Relaxed structures from a DFT study of SiCH3 adsorbed on Cu(111)

They can include metastable forms and reference structures, such as a clean host or a free molecule. Learned potentials proposed many of the starting structures, and made any amorphous part.

A slab (CCu64H3Si), relaxed in rev-vdW-DF2 with the first 32 atoms held:
69
Lattice="10.2041 0 0 -5.102 8.837 0 0 0 22.5" pbc="T T F"
Cu 1.276 0.736 6
Cu 3.826 0.736 6
Cu 6.378 0.736 6
Cu 8.929 0.736 6
Cu 0 2.946 6
Cu 2.551 2.946 6
Cu 5.102 2.946 6
Cu 7.653 2.946 6
Cu -1.276 5.155 6
Cu 1.275 5.155 6
Cu 3.826 5.155 6
Cu 6.378 5.155 6
Cu -2.551 7.364 6
Cu 0 7.364 6
Cu 2.551 7.364 6
Cu 5.102 7.364 6
Cu 0 0 8.083
Cu 2.551 0 8.083
Cu 5.102 0 8.083
Cu 7.653 0 8.083
Cu -1.276 2.209 8.083
Cu 1.275 2.209 8.083
Cu 3.826 2.209 8.083
Cu 6.378 2.209 8.083
Cu -2.551 4.418 8.083
Cu 0 4.418 8.083
Cu 2.551 4.418 8.083
Cu 5.102 4.418 8.083
Cu -3.827 6.628 8.083
Cu -1.276 6.628 8.083
Cu 1.276 6.628 8.083
Cu 3.826 6.628 8.083
Cu -0.037 1.489 10.146
Cu -1.301 3.702 10.147
Cu 1.237 3.704 10.144
Cu -2.579 5.907 10.145
Cu -0.03 5.903 10.148
Cu 2.518 5.915 10.147
Cu 5.069 5.91 10.149
Cu -3.859 8.119 10.149
Cu 3.793 8.119 10.145
Cu 2.515 1.499 10.163
Cu 5.071 1.491 10.158
Cu 7.623 1.496 10.166
Cu 3.786 3.7 10.163
Cu 6.355 3.699 10.162
Cu -1.301 8.112 10.162
Cu 1.24 8.115 10.166
Cu 1.241 0.741 12.218
Cu 8.88 0.737 12.22
Cu 3.789 0.76 12.222
Cu 6.333 0.762 12.223
Cu -0.046 2.881 12.218
Cu 5.063 2.966 12.222
Cu -1.385 5.218 12.229
Cu 1.307 5.226 12.221
Cu 3.805 5.183 12.218
Cu 6.319 5.183 12.218
Cu -2.604 7.401 12.218
Cu 2.526 7.405 12.22
Cu 5.061 7.388 12.22
Cu 2.5 2.975 12.253
Cu 7.618 2.97 12.252
Cu -0.038 7.383 12.251
Si -0.03 4.433 13.866
C -0.039 4.431 15.744
H 0.826 3.867 16.122
H -0.961 3.962 16.115
H 0.015 5.463 16.121

A slab (CCu64H3Si), relaxed in rev-vdW-DF2 with the first 32 atoms held:
69
Lattice="10.2041 0 0 -5.102 8.837 0 0 0 22.5" pbc="T T F"
Cu 1.276 0.736 6
Cu 3.826 0.736 6
Cu 6.378 0.736 6
Cu 8.929 0.736 6
Cu 0 2.946 6
Cu 2.551 2.946 6
Cu 5.102 2.946 6
Cu 7.653 2.946 6
Cu -1.276 5.155 6
Cu 1.275 5.155 6
Cu 3.826 5.155 6
Cu 6.378 5.155 6
Cu -2.551 7.364 6
Cu 0 7.364 6
Cu 2.551 7.364 6
Cu 5.102 7.364 6
Cu 0 0 8.083
Cu 2.551 0 8.083
Cu 5.102 0 8.083
Cu 7.653 0 8.083
Cu -1.276 2.209 8.083
Cu 1.275 2.209 8.083
Cu 3.826 2.209 8.083
Cu 6.378 2.209 8.083
Cu -2.551 4.418 8.083
Cu 0 4.418 8.083
Cu 2.551 4.418 8.083
Cu 5.102 4.418 8.083
Cu -3.827 6.628 8.083
Cu -1.276 6.628 8.083
Cu 1.276 6.628 8.083
Cu 3.826 6.628 8.083
Cu -0.025 1.493 10.147
Cu 2.513 1.495 10.144
Cu -1.303 3.697 10.146
Cu 1.246 3.693 10.148
Cu 3.794 3.706 10.146
Cu 6.345 3.7 10.149
Cu -2.583 5.91 10.149
Cu 5.069 5.91 10.144
Cu -3.863 8.116 10.145
Cu 5.062 1.49 10.163
Cu 7.631 1.489 10.162
Cu -0.026 5.902 10.162
Cu 2.516 5.906 10.165
Cu -1.311 8.127 10.163
Cu 1.244 8.118 10.158
Cu 3.796 8.123 10.166
Cu 1.23 0.671 12.217
Cu 6.339 0.757 12.222
Cu -0.108 3.008 12.231
Cu 2.583 3.017 12.22
Cu 5.081 2.973 12.218
Cu 7.595 2.973 12.218
Cu -1.328 5.191 12.218
Cu 3.802 5.196 12.22
Cu 6.337 5.178 12.22
Cu -2.585 7.367 12.218
Cu -0.037 7.387 12.222
Cu 2.506 7.39 12.223
Cu 5.054 7.364 12.22
Cu 3.776 0.766 12.253
Cu 8.894 0.76 12.251
Cu 1.237 5.174 12.251
Si 1.249 2.219 13.867
C 1.244 2.211 15.744
H 0.413 1.595 16.115
H 2.191 1.797 16.12
H 1.127 3.236 16.125

A slab (CCu64H3Si), relaxed in rev-vdW-DF2 with the first 32 atoms held:
69
Lattice="10.2041 0 0 -5.102 8.837 0 0 0 22.5" pbc="T T F"
Cu 1.276 0.736 6
Cu 3.826 0.736 6
Cu 6.378 0.736 6
Cu 8.929 0.736 6
Cu 0 2.946 6
Cu 2.551 2.946 6
Cu 5.102 2.946 6
Cu 7.653 2.946 6
Cu -1.276 5.155 6
Cu 1.275 5.155 6
Cu 3.826 5.155 6
Cu 6.378 5.155 6
Cu -2.551 7.364 6
Cu 0 7.364 6
Cu 2.551 7.364 6
Cu 5.102 7.364 6
Cu 0 0 8.083
Cu 2.551 0 8.083
Cu 5.102 0 8.083
Cu 7.653 0 8.083
Cu -1.276 2.209 8.083
Cu 1.275 2.209 8.083
Cu 3.826 2.209 8.083
Cu 6.378 2.209 8.083
Cu -2.551 4.418 8.083
Cu 0 4.418 8.083
Cu 2.551 4.418 8.083
Cu 5.102 4.418 8.083
Cu -3.827 6.628 8.083
Cu -1.276 6.628 8.083
Cu 1.276 6.628 8.083
Cu 3.826 6.628 8.083
Cu 5.066 1.489 10.146
Cu 3.802 3.702 10.148
Cu 6.339 3.704 10.144
Cu -2.583 5.915 10.146
Cu -0.032 5.91 10.149
Cu 2.524 5.907 10.146
Cu 5.072 5.903 10.147
Cu -1.308 8.12 10.144
Cu 1.244 8.119 10.149
Cu -0.031 1.491 10.158
Cu 2.521 1.496 10.166
Cu 7.618 1.499 10.163
Cu -1.316 3.7 10.163
Cu 1.253 3.699 10.162
Cu -3.861 8.115 10.165
Cu 3.801 8.112 10.162
Cu 3.779 0.737 12.22
Cu 6.343 0.741 12.218
Cu 1.231 0.762 12.223
Cu 8.891 0.76 12.222
Cu 5.056 2.881 12.219
Cu -0.039 2.966 12.222
Cu -1.296 5.183 12.218
Cu 1.218 5.182 12.218
Cu 3.719 5.217 12.232
Cu 6.411 5.228 12.218
Cu -2.575 7.406 12.22
Cu -0.04 7.388 12.22
Cu 2.499 7.401 12.218
Cu 2.516 2.969 12.251
Cu 7.602 2.975 12.253
Cu 5.064 7.383 12.251
Si 5.08 4.433 13.867
C 5.088 4.435 15.744
H 4.214 3.886 16.125
H 6.003 3.952 16.115
H 5.052 5.468 16.119

A slab (CCu64H3Si), relaxed in rev-vdW-DF2 with the first 32 atoms held:
69
Lattice="10.2041 0 0 -5.102 8.837 0 0 0 22.5" pbc="T T F"
Cu 1.276 0.736 6
Cu 3.826 0.736 6
Cu 6.378 0.736 6
Cu 8.929 0.736 6
Cu 0 2.946 6
Cu 2.551 2.946 6
Cu 5.102 2.946 6
Cu 7.653 2.946 6
Cu -1.276 5.155 6
Cu 1.275 5.155 6
Cu 3.826 5.155 6
Cu 6.378 5.155 6
Cu -2.551 7.364 6
Cu 0 7.364 6
Cu 2.551 7.364 6
Cu 5.102 7.364 6
Cu 0 0 8.083
Cu 2.551 0 8.083
Cu 5.102 0 8.083
Cu 7.653 0 8.083
Cu -1.276 2.209 8.083
Cu 1.275 2.209 8.083
Cu 3.826 2.209 8.083
Cu 6.378 2.209 8.083
Cu -2.551 4.418 8.083
Cu 0 4.418 8.083
Cu 2.551 4.418 8.083
Cu 5.102 4.418 8.083
Cu -3.827 6.628 8.083
Cu -1.276 6.628 8.083
Cu 1.276 6.628 8.083
Cu 3.826 6.628 8.083
Cu -3.852 8.118 10.15
Cu -1.307 8.119 10.13
Cu -0.023 1.486 10.163
Cu 2.523 1.486 10.15
Cu 5.071 1.492 10.155
Cu 7.613 1.489 10.161
Cu -1.309 3.708 10.161
Cu 1.24 3.699 10.152
Cu 3.796 3.699 10.158
Cu 6.348 3.699 10.155
Cu -2.583 5.908 10.154
Cu -0.036 5.914 10.151
Cu 2.516 5.911 10.155
Cu 5.072 5.909 10.158
Cu 1.237 8.12 10.151
Cu 3.794 8.123 10.152
Cu 6.334 0.761 12.246
Cu 8.887 0.762 12.221
Cu 3.793 0.854 12.226
Cu -0.043 2.969 12.221
Cu 2.501 2.988 12.22
Cu 5.069 2.992 12.221
Cu 7.616 2.967 12.221
Cu -1.319 5.181 12.247
Cu 1.244 5.165 12.219
Cu 3.784 5.179 12.228
Cu 6.32 5.159 12.221
Cu -2.671 7.333 12.224
Cu 0.022 7.352 12.226
Cu 2.526 7.386 12.22
Cu 5.039 7.386 12.219
Cu 1.245 0.753 12.253
Si -1.34 8.134 13.866
C -1.33 8.124 15.743
H -1.158 7.102 16.112
H -2.296 8.484 16.125
H -0.531 8.78 16.118

A slab (CCu64H3Si), relaxed in rev-vdW-DF2 with the first 32 atoms held:
69
Lattice="10.2041 0 0 -5.102 8.837 0 0 0 22.5" pbc="T T F"
Cu 1.276 0.736 6
Cu 3.826 0.736 6
Cu 6.378 0.736 6
Cu 8.929 0.736 6
Cu 0 2.946 6
Cu 2.551 2.946 6
Cu 5.102 2.946 6
Cu 7.653 2.946 6
Cu -1.276 5.155 6
Cu 1.275 5.155 6
Cu 3.826 5.155 6
Cu 6.378 5.155 6
Cu -2.551 7.364 6
Cu 0 7.364 6
Cu 2.551 7.364 6
Cu 5.102 7.364 6
Cu 0 0 8.083
Cu 2.551 0 8.083
Cu 5.102 0 8.083
Cu 7.653 0 8.083
Cu -1.276 2.209 8.083
Cu 1.275 2.209 8.083
Cu 3.826 2.209 8.083
Cu 6.378 2.209 8.083
Cu -2.551 4.418 8.083
Cu 0 4.418 8.083
Cu 2.551 4.418 8.083
Cu 5.102 4.418 8.083
Cu -3.827 6.628 8.083
Cu -1.276 6.628 8.083
Cu 1.276 6.628 8.083
Cu 3.826 6.628 8.083
Cu 1.244 3.7 10.13
Cu -0.028 5.905 10.149
Cu -0.032 1.49 10.154
Cu 2.515 1.496 10.151
Cu 5.067 1.493 10.155
Cu 7.623 1.491 10.158
Cu -1.301 3.7 10.15
Cu 3.789 3.702 10.151
Cu 6.346 3.705 10.152
Cu -2.574 5.905 10.163
Cu 2.521 5.911 10.154
Cu 5.063 5.907 10.161
Cu -3.86 8.127 10.161
Cu -1.311 8.117 10.152
Cu 1.245 8.117 10.158
Cu 3.798 8.117 10.155
Cu 3.795 0.747 12.219
Cu 8.872 0.741 12.221
Cu 1.232 0.762 12.246
Cu 6.335 0.761 12.228
Cu -0.118 2.916 12.226
Cu 2.573 2.932 12.226
Cu 5.078 2.968 12.219
Cu 7.591 2.968 12.219
Cu 3.783 5.18 12.246
Cu 6.337 5.18 12.221
Cu 1.242 5.274 12.224
Cu -2.593 7.387 12.221
Cu -0.05 7.407 12.219
Cu 2.519 7.412 12.221
Cu 5.065 7.386 12.221
Cu -1.305 5.172 12.253
Si 1.216 3.72 13.865
C 1.232 3.717 15.742
H 1.177 2.685 16.117
H 2.158 4.183 16.11
H 0.371 4.283 16.125
